Relaxed structures from a DFT study of the reaction Al (adatom) + Ga (top layer) → Al (top layer) + Ga (adatom) (incorporation of an adatom) on clean GaN(10-10)

They can include metastable forms and reference structures, such as a clean host or a free molecule. Learned potentials proposed many of the starting structures, and made any amorphous part.

A slab (AlGa48H16N48, net moment 1 μB), relaxed in r2SCAN+rVV10 with the first 48 atoms held:
113
Lattice="12.7076 0 0 0 10.3482 0 0 0 22.5" pbc="T T F"
H 0 4.658 6
H 3.177 4.658 6
H 6.354 4.658 6
H 9.531 4.658 6
H 0 9.832 6
H 3.177 9.832 6
H 6.354 9.832 6
H 9.531 9.832 6
H 0 2.281 6.529
H 3.177 2.281 6.529
H 6.354 2.281 6.529
H 9.531 2.281 6.529
H 0 7.455 6.529
H 3.177 7.455 6.529
H 6.354 7.455 6.529
H 9.531 7.455 6.529
Ga 0 0 7.483
Ga 3.177 0 7.483
Ga 6.354 0 7.483
Ga 9.531 0 7.483
N 0 1.949 7.483
N 3.177 1.949 7.483
N 6.354 1.949 7.483
N 9.531 1.949 7.483
Ga 0 5.174 7.483
Ga 3.177 5.174 7.483
Ga 6.354 5.174 7.483
Ga 9.531 5.174 7.483
N 0 7.123 7.483
N 3.177 7.123 7.483
N 6.354 7.123 7.483
N 9.531 7.123 7.483
Ga 1.589 2.587 8.4
Ga 4.765 2.587 8.4
Ga 7.942 2.587 8.4
Ga 11.119 2.587 8.4
N 1.589 4.536 8.4
N 4.765 4.536 8.4
N 7.942 4.536 8.4
N 11.119 4.536 8.4
Ga 1.589 7.761 8.4
Ga 4.765 7.761 8.4
Ga 7.942 7.761 8.4
Ga 11.119 7.761 8.4
N 1.589 9.71 8.4
N 4.765 9.71 8.4
N 7.942 9.71 8.4
N 11.119 9.71 8.4
N 1.587 1.922 10.221
N 4.765 1.921 10.217
N 7.944 1.922 10.221
N 11.119 1.924 10.222
Ga 1.586 5.144 10.241
Ga 4.765 5.148 10.23
Ga 7.945 5.144 10.241
Ga 11.119 5.135 10.25
N 1.599 7.102 10.221
N 4.765 7.1 10.215
N 7.932 7.102 10.221
N 11.119 7.097 10.221
Ga 1.59 10.3 10.247
Ga 4.765 10.301 10.245
Ga 7.941 10.3 10.247
Ga 11.119 10.303 10.246
Ga 0 2.588 11.107
Ga 3.177 2.566 11.101
Ga 6.354 2.566 11.101
Ga 9.531 2.588 11.107
Ga 0.006 7.756 11.108
Ga 3.201 7.772 11.143
Ga 6.33 7.772 11.143
Ga 9.525 7.756 11.108
N 0.005 4.524 11.172
N 3.19 4.506 11.158
N 6.341 4.506 11.158
N 9.525 4.524 11.172
N -0.001 9.694 11.161
N 3.178 9.707 11.161
N 6.352 9.707 11.161
N 9.531 9.694 11.161
N 0.003 1.905 12.997
N 3.185 1.903 13.004
N 6.346 1.903 13.004
N 9.528 1.905 12.997
Ga 3.126 5.173 13.003
Ga 6.405 5.173 13.003
N 3.181 7.09 12.979
N 6.35 7.09 12.979
N 9.535 7.078 13.002
N 12.703 7.078 13.002
Ga 9.532 5.136 13.1
Ga 12.706 5.136 13.1
Ga 0.006 10.301 13.084
Ga 3.211 10.26 13.099
Ga 6.32 10.26 13.099
Ga 9.525 10.301 13.084
Ga 1.589 2.717 13.634
Ga 4.765 2.686 13.639
Ga 7.942 2.717 13.634
Ga 11.119 2.718 13.637
Ga 1.601 7.896 13.625
Ga 7.93 7.896 13.625
Ga 11.119 7.905 13.637
N 1.606 4.512 13.901
N 7.925 4.512 13.901
N 11.119 4.508 13.901
N 4.765 9.642 13.908
N 1.591 9.688 13.883
N 7.94 9.688 13.883
N 11.119 9.697 13.887
N 4.765 4.53 13.952
Ga 4.765 7.775 14.072
Al 4.766 5.565 15.544

A slab (AlGa48H16N48, net moment 1 μB), relaxed in r2SCAN+rVV10 with the first 48 atoms held:
113
Lattice="12.7076 0 0 0 10.3482 0 0 0 22.5" pbc="T T F"
H 0 4.658 6
H 3.177 4.658 6
H 6.354 4.658 6
H 9.531 4.658 6
H 0 9.832 6
H 3.177 9.832 6
H 6.354 9.832 6
H 9.531 9.832 6
H 0 2.281 6.529
H 3.177 2.281 6.529
H 6.354 2.281 6.529
H 9.531 2.281 6.529
H 0 7.455 6.529
H 3.177 7.455 6.529
H 6.354 7.455 6.529
H 9.531 7.455 6.529
Ga 0 0 7.483
Ga 3.177 0 7.483
Ga 6.354 0 7.483
Ga 9.531 0 7.483
N 0 1.949 7.483
N 3.177 1.949 7.483
N 6.354 1.949 7.483
N 9.531 1.949 7.483
Ga 0 5.174 7.483
Ga 3.177 5.174 7.483
Ga 6.354 5.174 7.483
Ga 9.531 5.174 7.483
N 0 7.123 7.483
N 3.177 7.123 7.483
N 6.354 7.123 7.483
N 9.531 7.123 7.483
Ga 1.589 2.587 8.4
Ga 4.765 2.587 8.4
Ga 7.942 2.587 8.4
Ga 11.119 2.587 8.4
N 1.589 4.536 8.4
N 4.765 4.536 8.4
N 7.942 4.536 8.4
N 11.119 4.536 8.4
Ga 1.589 7.761 8.4
Ga 4.765 7.761 8.4
Ga 7.942 7.761 8.4
Ga 11.119 7.761 8.4
N 1.589 9.71 8.4
N 4.765 9.71 8.4
N 7.942 9.71 8.4
N 11.119 9.71 8.4
N 1.606 1.936 10.237
N 4.751 1.92 10.204
N 7.949 1.926 10.21
N 11.12 1.93 10.23
Ga 4.74 5.139 10.221
Ga 7.961 5.139 10.22
N 1.589 7.092 10.224
N 4.76 7.099 10.218
N 7.948 7.097 10.216
N 11.115 7.093 10.227
Ga 1.593 10.318 10.249
Ga 4.755 10.312 10.241
Ga 7.948 10.315 10.239
Ga 11.122 10.308 10.248
Ga 1.595 5.123 10.263
Ga 11.112 5.127 10.266
Ga 6.331 2.549 11.099
Ga 0.012 2.583 11.119
Ga 9.523 2.584 11.114
N 6.355 4.498 11.069
Ga 0.001 7.759 11.113
Ga 3.172 7.767 11.115
Ga 6.355 7.787 11.073
Ga 9.53 7.758 11.116
N 6.355 9.703 11.136
Ga 3.213 2.579 11.175
N 3.196 4.522 11.197
N 9.503 4.524 11.216
N 12.704 4.521 11.182
N 0.002 9.697 11.164
N 3.176 9.702 11.17
N 9.531 9.695 11.166
Ga 6.336 5.162 12.844
N 6.334 1.895 12.915
N 6.37 7.091 12.944
N 0.006 1.91 13.015
N 9.521 1.921 13.015
N 3.177 7.066 13.001
N 9.513 7.064 13.025
N 12.705 7.075 13.008
N 3.233 1.934 13.055
Ga -0.001 5.127 13.111
Ga 3.211 5.115 13.118
Ga 0.004 10.307 13.091
Ga 3.185 10.331 13.104
Ga 6.349 10.317 13.055
Ga 9.53 10.312 13.087
Ga 9.479 5.122 13.158
Ga 7.885 2.65 13.636
Ga 1.594 7.899 13.64
Ga 4.77 7.888 13.616
Ga 7.933 7.921 13.631
Ga 11.115 7.893 13.644
Ga 1.619 2.711 13.66
Ga 11.124 2.723 13.65
N 1.603 4.51 13.903
N 11.094 4.515 13.918
N 4.872 4.579 13.911
N 1.593 9.689 13.889
N 4.777 9.672 13.865
N 7.935 9.707 13.881
N 11.116 9.686 13.883
N 7.783 4.49 13.987
Ga 4.834 2.524 14.097
Al 6.112 4.363 15.369

A slab (AlGa48H16N48, net moment 1 μB), relaxed in r2SCAN+rVV10 with the first 48 atoms held:
113
Lattice="12.7076 0 0 0 10.3482 0 0 0 22.5" pbc="T T F"
H 0 4.658 6
H 3.177 4.658 6
H 6.354 4.658 6
H 9.531 4.658 6
H 0 9.832 6
H 3.177 9.832 6
H 6.354 9.832 6
H 9.531 9.832 6
H 0 2.281 6.529
H 3.177 2.281 6.529
H 6.354 2.281 6.529
H 9.531 2.281 6.529
H 0 7.455 6.529
H 3.177 7.455 6.529
H 6.354 7.455 6.529
H 9.531 7.455 6.529
Ga 0 0 7.483
Ga 3.177 0 7.483
Ga 6.354 0 7.483
Ga 9.531 0 7.483
N 0 1.949 7.483
N 3.177 1.949 7.483
N 6.354 1.949 7.483
N 9.531 1.949 7.483
Ga 0 5.174 7.483
Ga 3.177 5.174 7.483
Ga 6.354 5.174 7.483
Ga 9.531 5.174 7.483
N 0 7.123 7.483
N 3.177 7.123 7.483
N 6.354 7.123 7.483
N 9.531 7.123 7.483
Ga 1.589 2.587 8.4
Ga 4.765 2.587 8.4
Ga 7.942 2.587 8.4
Ga 11.119 2.587 8.4
N 1.589 4.536 8.4
N 4.765 4.536 8.4
N 7.942 4.536 8.4
N 11.119 4.536 8.4
Ga 1.589 7.761 8.4
Ga 4.765 7.761 8.4
Ga 7.942 7.761 8.4
Ga 11.119 7.761 8.4
N 1.589 9.71 8.4
N 4.765 9.71 8.4
N 7.942 9.71 8.4
N 11.119 9.71 8.4
N 1.588 1.922 10.222
N 4.765 1.92 10.216
N 7.943 1.922 10.222
N 11.119 1.924 10.223
Ga 1.586 5.143 10.241
Ga 4.765 5.147 10.23
Ga 7.945 5.143 10.241
Ga 11.119 5.135 10.25
N 1.599 7.103 10.223
N 4.765 7.1 10.217
N 7.932 7.103 10.223
N 11.119 7.097 10.222
Ga 1.59 10.3 10.247
Ga 4.765 10.301 10.244
Ga 7.941 10.3 10.247
Ga 11.119 10.304 10.246
Ga 0 2.588 11.107
Ga 3.178 2.569 11.102
Ga 6.353 2.569 11.102
Ga 9.53 2.588 11.107
Ga 0.005 7.757 11.108
Ga 3.199 7.769 11.141
Ga 6.332 7.769 11.142
Ga 9.526 7.757 11.108
N 0.005 4.524 11.17
N 3.187 4.509 11.153
N 6.344 4.509 11.153
N 9.526 4.524 11.17
N -0.001 9.694 11.161
N 3.179 9.706 11.162
N 6.352 9.706 11.162
N 9.531 9.694 11.161
N 0.006 1.904 12.997
N 3.215 1.92 13.014
N 6.316 1.92 13.014
N 9.525 1.904 12.997
Ga 3.145 5.154 13.014
Ga 6.386 5.154 13.014
N 3.186 7.081 12.986
N 6.345 7.081 12.986
N 9.532 7.078 13.003
N 12.706 7.078 13.003
Ga 0.001 5.134 13.099
Ga 9.53 5.134 13.099
Ga 0.005 10.301 13.083
Ga 3.206 10.276 13.094
Ga 6.325 10.276 13.094
Ga 9.526 10.301 13.083
Ga 1.6 2.714 13.628
Al 4.765 2.682 13.612
Ga 7.931 2.714 13.629
Ga 11.119 2.717 13.636
Ga 1.603 7.895 13.626
Ga 7.928 7.895 13.626
Ga 11.119 7.903 13.637
N 1.606 4.51 13.896
N 4.766 4.468 13.91
N 7.925 4.51 13.896
N 11.119 4.508 13.897
N 1.594 9.689 13.88
N 4.765 9.655 13.901
N 7.937 9.689 13.88
N 11.119 9.696 13.887
Ga 4.766 7.792 14.006
Ga 4.766 5.569 15.628

A slab (AlGa48H16N48, net moment 1 μB), relaxed in r2SCAN+rVV10 with the first 48 atoms held:
113
Lattice="12.7076 0 0 0 10.3482 0 0 0 22.5" pbc="T T F"
H 0 4.658 6
H 3.177 4.658 6
H 6.354 4.658 6
H 9.531 4.658 6
H 0 9.832 6
H 3.177 9.832 6
H 6.354 9.832 6
H 9.531 9.832 6
H 0 2.281 6.529
H 3.177 2.281 6.529
H 6.354 2.281 6.529
H 9.531 2.281 6.529
H 0 7.455 6.529
H 3.177 7.455 6.529
H 6.354 7.455 6.529
H 9.531 7.455 6.529
Ga 0 0 7.483
Ga 3.177 0 7.483
Ga 6.354 0 7.483
Ga 9.531 0 7.483
N 0 1.949 7.483
N 3.177 1.949 7.483
N 6.354 1.949 7.483
N 9.531 1.949 7.483
Ga 0 5.174 7.483
Ga 3.177 5.174 7.483
Ga 6.354 5.174 7.483
Ga 9.531 5.174 7.483
N 0 7.123 7.483
N 3.177 7.123 7.483
N 6.354 7.123 7.483
N 9.531 7.123 7.483
Ga 1.589 2.587 8.4
Ga 4.765 2.587 8.4
Ga 7.942 2.587 8.4
Ga 11.119 2.587 8.4
N 1.589 4.536 8.4
N 4.765 4.536 8.4
N 7.942 4.536 8.4
N 11.119 4.536 8.4
Ga 1.589 7.761 8.4
Ga 4.765 7.761 8.4
Ga 7.942 7.761 8.4
Ga 11.119 7.761 8.4
N 1.589 9.71 8.4
N 4.765 9.71 8.4
N 7.942 9.71 8.4
N 11.119 9.71 8.4
N 1.59 1.924 10.223
N 4.764 1.921 10.22
N 7.941 1.921 10.219
N 11.121 1.922 10.221
Ga 1.588 5.135 10.249
Ga 4.763 5.143 10.24
Ga 7.942 5.147 10.232
Ga 11.122 5.143 10.241
N 1.589 7.098 10.222
N 4.775 7.102 10.223
N 7.942 7.1 10.217
N 11.11 7.102 10.223
Ga 1.589 10.303 10.246
Ga 4.767 10.3 10.246
Ga 7.942 10.301 10.245
Ga 11.118 10.301 10.247
Ga 0.001 2.588 11.107
Ga 3.178 2.59 11.107
Ga 6.352 2.573 11.1
Ga 9.53 2.571 11.1
Ga 3.183 7.754 11.11
Ga 6.375 7.767 11.142
Ga 9.51 7.77 11.139
Ga 12.703 7.757 11.108
N 3.18 4.525 11.166
N 6.365 4.512 11.154
N 9.52 4.51 11.156
N 12.703 4.523 11.17
N 0.001 9.694 11.161
N 3.177 9.694 11.162
N 6.355 9.704 11.161
N 9.53 9.705 11.16
N 0.002 1.904 12.997
N 3.208 1.917 13.008
N 6.331 1.916 13.013
N 9.521 1.904 13.002
Ga 6.299 5.152 13.021
Ga 9.568 5.163 13.015
N 0.004 7.077 13.002
N 3.178 7.071 13.006
N 6.354 7.081 12.989
N 9.525 7.087 12.984
Ga 0.003 5.134 13.098
Ga 3.19 5.122 13.102
Ga 3.18 10.307 13.08
Ga 6.381 10.274 13.091
Ga 9.504 10.27 13.094
Ga 12.703 10.301 13.083
Ga 1.598 2.716 13.631
Al 4.767 2.687 13.609
Ga 7.932 2.691 13.629
Ga 11.119 2.718 13.633
Ga 1.592 7.902 13.635
Ga 4.775 7.901 13.628
Ga 11.109 7.895 13.626
N 4.78 4.436 13.862
N 1.591 4.506 13.895
N 7.94 4.527 13.925
N 11.103 4.513 13.898
N 1.59 9.695 13.884
N 4.767 9.695 13.885
N 7.94 9.657 13.895
N 11.117 9.688 13.883
Ga 7.94 7.794 13.999
Ga 7.947 5.612 15.651

A slab (AlGa48H16N48, net moment 1 μB), relaxed in r2SCAN+rVV10 with the first 48 atoms held:
113
Lattice="12.7076 0 0 0 10.3482 0 0 0 22.5" pbc="T T F"
H 0 4.658 6
H 3.177 4.658 6
H 6.354 4.658 6
H 9.531 4.658 6
H 0 9.832 6
H 3.177 9.832 6
H 6.354 9.832 6
H 9.531 9.832 6
H 0 2.281 6.529
H 3.177 2.281 6.529
H 6.354 2.281 6.529
H 9.531 2.281 6.529
H 0 7.455 6.529
H 3.177 7.455 6.529
H 6.354 7.455 6.529
H 9.531 7.455 6.529
Ga 0 0 7.483
Ga 3.177 0 7.483
Ga 6.354 0 7.483
Ga 9.531 0 7.483
N 0 1.949 7.483
N 3.177 1.949 7.483
N 6.354 1.949 7.483
N 9.531 1.949 7.483
Ga 0 5.174 7.483
Ga 3.177 5.174 7.483
Ga 6.354 5.174 7.483
Ga 9.531 5.174 7.483
N 0 7.123 7.483
N 3.177 7.123 7.483
N 6.354 7.123 7.483
N 9.531 7.123 7.483
Ga 1.589 2.587 8.4
Ga 4.765 2.587 8.4
Ga 7.942 2.587 8.4
Ga 11.119 2.587 8.4
N 1.589 4.536 8.4
N 4.765 4.536 8.4
N 7.942 4.536 8.4
N 11.119 4.536 8.4
Ga 1.589 7.761 8.4
Ga 4.765 7.761 8.4
Ga 7.942 7.761 8.4
Ga 11.119 7.761 8.4
N 1.589 9.71 8.4
N 4.765 9.71 8.4
N 7.942 9.71 8.4
N 11.119 9.71 8.4
N 1.59 1.923 10.223
N 4.775 1.926 10.221
N 7.941 1.925 10.218
N 11.11 1.928 10.223
Ga 1.588 5.131 10.246
Ga 4.767 5.126 10.246
Ga 7.942 5.127 10.245
Ga 11.118 5.126 10.247
N 1.589 7.099 10.222
N 4.763 7.097 10.22
N 7.942 7.096 10.218
N 11.121 7.096 10.221
Ga 1.589 10.308 10.249
Ga 4.763 10.316 10.241
Ga 7.942 10.319 10.232
Ga 11.122 10.317 10.242
Ga 3.183 2.585 11.108
Ga 6.374 2.596 11.141
Ga 9.508 2.595 11.14
Ga 12.703 2.583 11.108
Ga 6.353 7.741 11.103
Ga 9.531 7.743 11.101
Ga 0 7.761 11.107
Ga 3.178 7.759 11.109
N 0.001 4.52 11.16
N 3.175 4.522 11.157
N 6.356 4.531 11.156
N 9.53 4.53 11.16
N 3.182 9.697 11.171
N 6.364 9.682 11.158
N 9.521 9.683 11.157
N 12.703 9.697 11.17
N 0.008 1.903 13.002
N 3.202 1.914 13.014
N 6.324 1.922 12.993
N 9.521 1.912 12.986
N -0.001 7.078 12.998
N 3.184 7.072 13.001
N 6.354 7.07 13.005
N 9.525 7.076 13.001
Ga 6.316 10.343 13.014
Ga 9.569 10.336 13.014
Ga 3.196 5.115 13.088
Ga 6.366 5.081 13.097
Ga 9.502 5.093 13.094
Ga 12.705 5.126 13.084
Ga 0.001 10.308 13.098
Ga 3.176 10.313 13.095
Ga 1.598 2.727 13.633
Al 4.772 2.689 13.6
Ga 11.109 2.719 13.627
Ga 1.592 7.89 13.635
Ga 4.766 7.897 13.636
Ga 7.939 7.862 13.633
Ga 11.119 7.892 13.634
N 4.767 4.436 13.847
N 1.592 4.519 13.883
N 7.939 4.478 13.892
N 11.117 4.512 13.881
N 1.591 9.682 13.895
N 4.781 9.693 13.902
N 7.941 9.7 13.925
N 11.103 9.687 13.899
Ga 7.931 2.618 13.997
Ga 7.951 0.433 15.654

A slab (AlGa48H16N48, net moment 1 μB), relaxed in r2SCAN+rVV10 with the first 48 atoms held:
113
Lattice="12.7076 0 0 0 10.3482 0 0 0 22.5" pbc="T T F"
H 0 4.658 6
H 3.177 4.658 6
H 6.354 4.658 6
H 9.531 4.658 6
H 0 9.832 6
H 3.177 9.832 6
H 6.354 9.832 6
H 9.531 9.832 6
H 0 2.281 6.529
H 3.177 2.281 6.529
H 6.354 2.281 6.529
H 9.531 2.281 6.529
H 0 7.455 6.529
H 3.177 7.455 6.529
H 6.354 7.455 6.529
H 9.531 7.455 6.529
Ga 0 0 7.483
Ga 3.177 0 7.483
Ga 6.354 0 7.483
Ga 9.531 0 7.483
N 0 1.949 7.483
N 3.177 1.949 7.483
N 6.354 1.949 7.483
N 9.531 1.949 7.483
Ga 0 5.174 7.483
Ga 3.177 5.174 7.483
Ga 6.354 5.174 7.483
Ga 9.531 5.174 7.483
N 0 7.123 7.483
N 3.177 7.123 7.483
N 6.354 7.123 7.483
N 9.531 7.123 7.483
Ga 1.589 2.587 8.4
Ga 4.765 2.587 8.4
Ga 7.942 2.587 8.4
Ga 11.119 2.587 8.4
N 1.589 4.536 8.4
N 4.765 4.536 8.4
N 7.942 4.536 8.4
N 11.119 4.536 8.4
Ga 1.589 7.761 8.4
Ga 4.765 7.761 8.4
Ga 7.942 7.761 8.4
Ga 11.119 7.761 8.4
N 1.589 9.71 8.4
N 4.765 9.71 8.4
N 7.942 9.71 8.4
N 11.119 9.71 8.4
N 1.598 1.927 10.224
N 4.765 1.924 10.215
N 7.932 1.926 10.224
N 11.119 1.923 10.223
Ga 1.589 5.128 10.246
Ga 4.765 5.128 10.244
Ga 7.942 5.128 10.246
Ga 11.119 5.13 10.247
N 1.587 7.098 10.221
N 4.765 7.097 10.218
N 7.944 7.098 10.221
N 11.119 7.098 10.222
Ga 1.586 10.315 10.242
Ga 4.765 10.318 10.233
Ga 7.944 10.315 10.242
Ga 11.119 10.309 10.249
Ga 0.006 2.584 11.109
Ga 3.197 2.597 11.134
Ga 6.334 2.597 11.134
Ga 9.525 2.584 11.109
Ga 3.177 7.744 11.103
Ga 6.354 7.744 11.103
Ga 0 7.761 11.108
Ga 9.531 7.761 11.108
N -0.001 4.521 11.161
N 3.176 4.531 11.155
N 6.355 4.531 11.155
N 9.531 4.521 11.161
N 0.004 9.697 11.169
N 3.187 9.685 11.16
N 6.344 9.685 11.16
N 9.527 9.697 11.169
N 0.004 1.903 13.003
N 3.213 1.921 12.995
N 6.318 1.921 12.995
N 9.527 1.903 13.003
N 0.003 7.078 12.999
N 3.184 7.071 13.004
N 6.347 7.071 13.004
N 9.528 7.078 12.999
Ga 3.145 10.338 13.023
Ga 6.385 10.337 13.023
Ga 0.006 5.125 13.085
Ga 3.213 5.089 13.095
Ga 6.318 5.089 13.095
Ga 9.524 5.125 13.085
Ga 0 10.308 13.096
Ga 9.531 10.308 13.096
Ga 1.609 2.718 13.629
Ga 7.921 2.718 13.629
Ga 11.119 2.726 13.637
Ga 1.592 7.892 13.635
Ga 4.765 7.87 13.632
Ga 7.939 7.892 13.635
Ga 11.119 7.892 13.638
Al 4.765 2.604 13.892
N 4.765 4.407 13.857
N 1.595 4.511 13.879
N 7.936 4.511 13.879
N 11.119 4.518 13.885
N 1.606 9.689 13.895
N 4.765 9.699 13.927
N 7.925 9.688 13.895
N 11.119 9.683 13.897
Ga 4.765 0.416 15.708
